Relaxed structures: Os(0001) on WO3(−101) (monoclinic tungsten trioxide structure)

The metal film is strained to fit the substrate, and the learned potential PET-MAD placed it. DFT then relaxed the substrate's upper half and the film's two nearest planes, with the rest of the film rigid.

The substrate's slab alone (96 O and 32 W atoms), relaxed in r2SCAN+rVV10:
128
Lattice="0 7.4324 0 -15.2388 0 0 0 0 35.8249" pbc="T T F"
O -11.168 0.102 5.5
O -3.549 0.102 5.5
O -10.736 3.643 5.501
O -3.116 3.643 5.501
W -11.04 0.087 7.182
W -3.421 0.087 7.182
W -10.818 3.783 7.18
W -3.199 3.783 7.18
O -10.7 5.615 7.352
O -3.081 5.615 7.352
O -11.15 1.896 7.521
O -3.531 1.896 7.521
O -9.256 0.184 7.977
O -1.636 0.184 7.977
O -9.154 3.516 8.002
O -1.534 3.516 8.002
O -12.568 3.947 8.006
O -4.948 3.947 8.006
O -12.684 7.19 8.013
O -5.064 7.19 8.013
O -13.097 1.789 9.605
O -5.478 1.789 9.605
O -14.658 3.962 9.605
O -7.039 3.962 9.605
O -14.818 7.053 9.626
O -7.199 7.053 9.626
O -9.336 5.498 9.701
O -1.716 5.498 9.701
W -12.655 3.512 9.832
W -5.035 3.512 9.832
W -9.236 7.284 9.821
W -1.616 7.284 9.821
W -8.735 3.585 9.886
W -1.115 3.585 9.886
W -13.09 7.227 9.907
W -5.47 7.227 9.907
O -10.971 0.192 10.033
O -3.351 0.192 10.033
O -8.686 1.796 10.076
O -1.067 1.796 10.076
O -10.899 3.38 10.058
O -3.28 3.38 10.058
O -12.616 5.517 10.191
O -4.997 5.517 10.191
O -13.131 0.277 11.705
O -5.512 0.277 11.705
O -13.153 3.433 11.713
O -5.533 3.433 11.713
O -8.776 3.978 11.703
O -1.157 3.978 11.703
O -8.792 7.16 11.707
O -1.172 7.16 11.707
O -10.873 0.377 13.228
O -3.254 0.377 13.228
O -10.969 3.509 13.229
O -3.35 3.509 13.229
O -12.62 5.64 13.18
O -5.001 5.64 13.18
O -8.666 1.931 13.272
O -1.046 1.931 13.272
W -8.751 0.159 13.502
W -1.131 0.159 13.502
W -13.065 3.93 13.497
W -5.446 3.93 13.497
W -12.588 0.213 13.574
W -4.968 0.213 13.574
W -9.283 3.876 13.569
W -1.663 3.876 13.569
O -14.785 4.1 13.808
O -7.166 4.097 13.81
O -1.752 5.647 13.772
O -9.371 5.65 13.77
O -14.678 7.221 13.814
O -7.058 7.222 13.813
O -13.04 1.926 13.861
O -5.42 1.926 13.862
O -9.242 0.256 15.373
O -1.637 0.259 15.362
O -1.601 3.449 15.371
O -9.231 3.467 15.37
O -12.539 3.992 15.368
O -4.921 3.998 15.368
O -12.512 7.166 15.363
O -4.886 7.171 15.365
O -13.045 1.817 16.894
O -5.427 1.821 16.895
O -9.348 5.527 17.011
O -1.701 5.594 16.994
O -14.758 7.141 17.039
O -7.127 7.111 17.04
O -7.062 3.931 17.058
O -14.693 3.966 17.052
W -1.645 0.159 17.217
W -12.568 3.529 17.171
W -4.946 3.529 17.169
W -1.22 3.868 17.232
W -5.368 7.245 17.249
W -9.296 7.317 17.193
W -8.799 3.586 17.256
W -12.997 7.249 17.25
O -8.704 1.799 17.366
O -1.117 1.863 17.39
O -10.838 3.357 17.444
O -3.21 3.373 17.432
O -10.994 0.264 17.465
O -3.378 0.315 17.47
O -12.563 5.52 17.464
O -4.921 5.525 17.466
O -13.077 0.217 19.08
O -5.45 0.232 19.079
O -12.97 3.477 19.062
O -5.337 3.501 19.066
O -8.779 3.91 19.103
O -1.171 3.913 19.101
O -1.266 7.221 19.082
O -8.878 7.253 19.076
O -14.503 5.584 19.599
O -6.885 5.624 19.593
O -14.956 1.869 19.662
O -7.315 1.909 19.669
W -14.834 0.017 19.897
W -7.208 0.079 19.891
W -14.627 3.741 19.89
W -6.991 3.802 19.892
O -14.499 3.733 21.57
O -6.867 3.775 21.575
O -14.934 7.384 21.579
O -7.305 7.427 21.573

The substrate's slab alone (96 O and 32 W atoms), relaxed in r2SCAN+rVV10:
128
Lattice="0 7.4324 0 -15.2388 0 0 0 0 35.8249" pbc="T T F"
O -11.168 0.102 5.5
O -3.549 0.102 5.5
O -10.736 3.643 5.501
O -3.116 3.643 5.501
W -11.04 0.087 7.182
W -3.421 0.087 7.182
W -10.818 3.783 7.18
W -3.199 3.783 7.18
O -10.7 5.615 7.352
O -3.081 5.615 7.352
O -11.15 1.896 7.521
O -3.531 1.896 7.521
O -9.256 0.184 7.977
O -1.636 0.184 7.977
O -9.154 3.516 8.002
O -1.534 3.516 8.002
O -12.568 3.947 8.006
O -4.948 3.947 8.006
O -12.684 7.19 8.013
O -5.064 7.19 8.013
O -13.097 1.789 9.605
O -5.478 1.789 9.605
O -14.658 3.962 9.605
O -7.039 3.962 9.605
O -14.818 7.053 9.626
O -7.199 7.053 9.626
O -9.336 5.498 9.701
O -1.716 5.498 9.701
W -12.655 3.512 9.832
W -5.035 3.512 9.832
W -9.236 7.284 9.821
W -1.616 7.284 9.821
W -8.735 3.585 9.886
W -1.115 3.585 9.886
W -13.09 7.227 9.907
W -5.47 7.227 9.907
O -10.971 0.192 10.033
O -3.351 0.192 10.033
O -8.686 1.796 10.076
O -1.067 1.796 10.076
O -10.899 3.38 10.058
O -3.28 3.38 10.058
O -12.616 5.517 10.191
O -4.997 5.517 10.191
O -13.131 0.277 11.705
O -5.512 0.277 11.705
O -13.153 3.433 11.713
O -5.533 3.433 11.713
O -8.776 3.978 11.703
O -1.157 3.978 11.703
O -8.792 7.16 11.707
O -1.172 7.16 11.707
O -10.873 0.377 13.228
O -3.254 0.377 13.228
O -10.969 3.509 13.229
O -3.35 3.509 13.229
O -12.62 5.64 13.18
O -5.001 5.64 13.18
O -8.666 1.931 13.272
O -1.046 1.931 13.272
W -8.751 0.159 13.502
W -1.131 0.159 13.502
W -13.065 3.93 13.497
W -5.446 3.93 13.497
W -12.588 0.213 13.574
W -4.968 0.213 13.574
W -9.283 3.876 13.569
W -1.663 3.876 13.569
O -14.786 4.099 13.807
O -7.166 4.099 13.807
O -9.372 5.649 13.765
O -1.753 5.649 13.765
O -14.676 7.221 13.807
O -7.056 7.221 13.807
O -13.043 1.924 13.858
O -5.424 1.924 13.858
O -9.24 0.246 15.372
O -1.62 0.246 15.372
O -9.231 3.458 15.368
O -1.612 3.458 15.368
O -12.537 3.981 15.368
O -4.917 3.981 15.368
O -12.506 7.159 15.361
O -4.887 7.159 15.361
O -13.049 1.796 16.89
O -5.429 1.796 16.89
O -9.356 5.507 17.011
O -1.736 5.507 17.011
O -14.75 7.08 17.025
O -7.13 7.08 17.025
O -14.683 3.912 17.051
O -7.063 3.912 17.051
W -12.565 3.501 17.169
W -4.946 3.501 17.169
W -12.994 7.218 17.242
W -5.374 7.218 17.242
W -9.295 7.295 17.193
W -1.676 7.295 17.193
W -8.798 3.563 17.253
W -1.179 3.563 17.253
O -8.69 1.778 17.365
O -1.07 1.778 17.365
O -10.835 3.321 17.441
O -3.216 3.321 17.441
O -10.99 0.252 17.462
O -3.371 0.252 17.462
O -12.542 5.501 17.462
O -4.923 5.501 17.462
O -13.075 0.223 19.069
O -5.455 0.223 19.069
O -12.967 3.477 19.061
O -5.348 3.477 19.061
O -8.783 3.893 19.1
O -1.163 3.893 19.1
O -8.876 7.236 19.074
O -1.257 7.236 19.074
O -14.505 5.61 19.554
O -6.886 5.61 19.554
O -14.943 1.896 19.709
O -7.324 1.896 19.709
W -14.825 0.066 19.891
W -7.206 0.066 19.891
W -14.616 3.8 19.889
W -6.997 3.8 19.889
O -14.495 3.81 21.57
O -6.876 3.81 21.57
O -14.902 7.368 21.571
O -7.282 7.368 21.571

The strained film alone (68 Os atoms), relaxed in r2SCAN+rVV10:
68
Lattice="0 7.4324 0 -15.2388 0 0 0 0 35.8249" pbc="T T F"
Os -5.251 0.351 23.94
Os -7.941 0.788 23.94
Os -10.63 1.225 23.94
Os -13.319 1.662 23.94
Os -0.769 2.099 23.94
Os -3.459 2.537 23.94
Os -6.148 2.974 23.94
Os -8.837 3.411 23.94
Os -11.526 3.848 23.94
Os -14.215 4.285 23.94
Os -1.666 4.723 23.94
Os -4.355 5.16 23.94
Os -7.044 5.597 23.94
Os -9.733 6.034 23.94
Os -12.423 6.471 23.94
Os -15.112 6.909 23.94
Os -2.562 7.346 23.94
Os -13.622 0.068 26.006
Os -1.072 0.506 26.006
Os -3.762 0.943 26.006
Os -6.451 1.38 26.006
Os -9.14 1.817 26.006
Os -11.829 2.254 26.006
Os -14.518 2.691 26.006
Os -1.969 3.129 26.006
Os -4.658 3.566 26.006
Os -7.347 4.003 26.006
Os -10.036 4.44 26.006
Os -12.726 4.877 26.006
Os -0.176 5.315 26.006
Os -2.865 5.752 26.006
Os -5.554 6.189 26.006
Os -8.244 6.626 26.006
Os -10.933 7.063 26.006
Os -5.249 0.347 28.131
Os -7.938 0.785 28.131
Os -10.628 1.222 28.131
Os -13.317 1.659 28.131
Os -0.767 2.096 28.131
Os -3.456 2.533 28.131
Os -6.146 2.971 28.131
Os -8.835 3.408 28.131
Os -11.524 3.845 28.131
Os -14.213 4.282 28.131
Os -1.664 4.719 28.131
Os -4.353 5.157 28.131
Os -7.042 5.594 28.131
Os -9.731 6.031 28.131
Os -12.42 6.468 28.131
Os -15.11 6.905 28.131
Os -2.56 7.343 28.131
Os -13.616 0.056 30.286
Os -1.066 0.493 30.286
Os -3.755 0.93 30.286
Os -6.444 1.368 30.286
Os -9.134 1.805 30.286
Os -11.823 2.242 30.286
Os -14.512 2.679 30.286
Os -1.962 3.116 30.286
Os -4.652 3.554 30.286
Os -7.341 3.991 30.286
Os -10.03 4.428 30.286
Os -12.719 4.865 30.286
Os -0.17 5.302 30.286
Os -2.859 5.74 30.286
Os -5.548 6.177 30.286
Os -8.237 6.614 30.286
Os -10.926 7.051 30.286
